Relaxed structures: P63mc Ru7B3(10-10) on Fm-3m ZrB12(100)

3 cells of Ru7B3(10-10) on 4 of ZrB12(100), with [1-210] along [001]; the film is strained by +4.8% and −0.9% in the plane and −1.5% along its normal. The learned potential PET-MAD placed the film on the substrate, for up to three pairs of terminations. DFT then relaxed up to 6 Å on each side of the interface, with the rest of the substrate held and the rest of the film rigid, and the same atoms of each slab alone.

The strained slab of P63mc Ru7B3(10-10) alone (36 B and 84 Ru atoms), relaxed in r2SCAN+rVV10:
120
Lattice="5.2242 5.2242 0 -10.4484 10.4484 0 0 0 25.6" pbc="T T F"
Ru -1.706 5.038 6.862
Ru 0.183 6.924 6.861
Ru -5.189 8.521 6.862
Ru -3.3 10.407 6.861
Ru -8.671 12.004 6.862
Ru -6.783 13.89 6.861
B -0.921 3.185 7.228
B 2.035 6.141 7.227
B -4.405 6.668 7.228
B -1.449 9.624 7.227
B -7.887 10.151 7.228
B -4.931 13.106 7.227
Ru 0.852 4.366 7.489
Ru -2.631 7.85 7.489
Ru -6.113 11.332 7.489
Ru 2.397 8.047 8.097
Ru -1.086 11.53 8.097
Ru -4.569 15.013 8.097
B 2.31 2.911 8.292
B -1.173 6.394 8.292
B -4.656 9.877 8.292
Ru -0.065 2.034 8.757
Ru 3.186 5.284 8.755
Ru -3.548 5.517 8.757
Ru -0.297 8.767 8.755
Ru -7.031 9 8.757
Ru -3.78 12.25 8.755
Ru -1.182 4.433 9.381
Ru 0.787 6.401 9.38
Ru -4.665 7.916 9.381
Ru -2.696 9.884 9.381
Ru -8.147 11.399 9.381
Ru -6.178 13.367 9.381
B 3.235 7.208 9.788
B -0.248 10.691 9.788
B -3.731 14.174 9.788
Ru 1.487 3.733 10.085
Ru -1.995 7.215 10.085
Ru -5.478 10.698 10.085
Ru 1.76 8.685 10.652
Ru -1.722 12.167 10.652
Ru -5.205 15.65 10.652
B 1.196 1.816 11.033
B 3.406 4.025 11.031
B -2.286 5.299 11.033
B -0.077 7.508 11.031
B -5.769 8.782 11.033
B -3.56 10.991 11.031
Ru -0.726 2.625 11.437
Ru 2.595 5.945 11.438
Ru -4.209 6.108 11.438
Ru -0.888 9.428 11.438
Ru -7.692 9.591 11.438
Ru -4.371 12.911 11.438
Ru -0.213 5.436 11.676
Ru -3.696 8.919 11.676
Ru -7.179 12.402 11.676
Ru 1.522 3.699 12.77
Ru -1.961 7.182 12.77
Ru -5.444 10.665 12.77
Ru -2.461 4.371 12.994
Ru 0.839 7.688 12.998
Ru -5.944 7.854 12.994
Ru -2.644 11.171 12.998
Ru -9.427 11.337 12.994
Ru -6.127 14.654 12.998
B -0.536 3.519 13.427
B 1.713 5.758 13.431
B -4.019 7.002 13.427
B -1.77 9.241 13.431
B -7.502 10.485 13.427
B -5.253 12.724 13.431
Ru 3.503 6.943 13.745
Ru 0.021 10.426 13.745
Ru -3.462 13.909 13.745
Ru -0.244 5.47 14.378
Ru -3.727 8.953 14.378
Ru -7.21 12.435 14.378
B -0.256 0.258 14.568
B -3.739 3.741 14.568
B -7.222 7.224 14.568
Ru 0.567 2.709 15.086
Ru 2.515 4.652 15.089
Ru -2.916 6.192 15.086
Ru -0.968 8.135 15.089
Ru -6.398 9.675 15.086
Ru -4.451 11.618 15.089
Ru -1.865 3.817 15.731
Ru 1.406 7.087 15.728
Ru -5.348 7.3 15.731
Ru -2.077 10.57 15.728
Ru -8.831 10.782 15.731
Ru -5.56 14.053 15.728
B 0.603 4.615 16.187
B -2.88 8.098 16.187
B -6.363 11.581 16.187
Ru -1.051 1.054 16.291
Ru -4.534 4.536 16.291
Ru -8.016 8.019 16.291
Ru -0.853 6.078 16.939
Ru -4.336 9.561 16.939
Ru -7.819 13.044 16.939
B 0.982 1.315 17.564
Ru -0.039 3.184 17.616
B 3.908 4.235 17.565
B -2.501 4.798 17.564
Ru 2.036 5.265 17.614
Ru -3.522 6.667 17.616
B 0.425 7.717 17.565
B -5.983 8.281 17.564
Ru -1.447 8.748 17.614
Ru -7.004 10.15 17.616
B -3.058 11.2 17.565
Ru -4.929 12.23 17.614
Ru 2.691 7.753 17.983
Ru -0.792 11.236 17.983
Ru -4.274 14.719 17.983
Ru 4.487 5.951 18.729
Ru 1.004 9.434 18.729
Ru -2.479 12.916 18.729
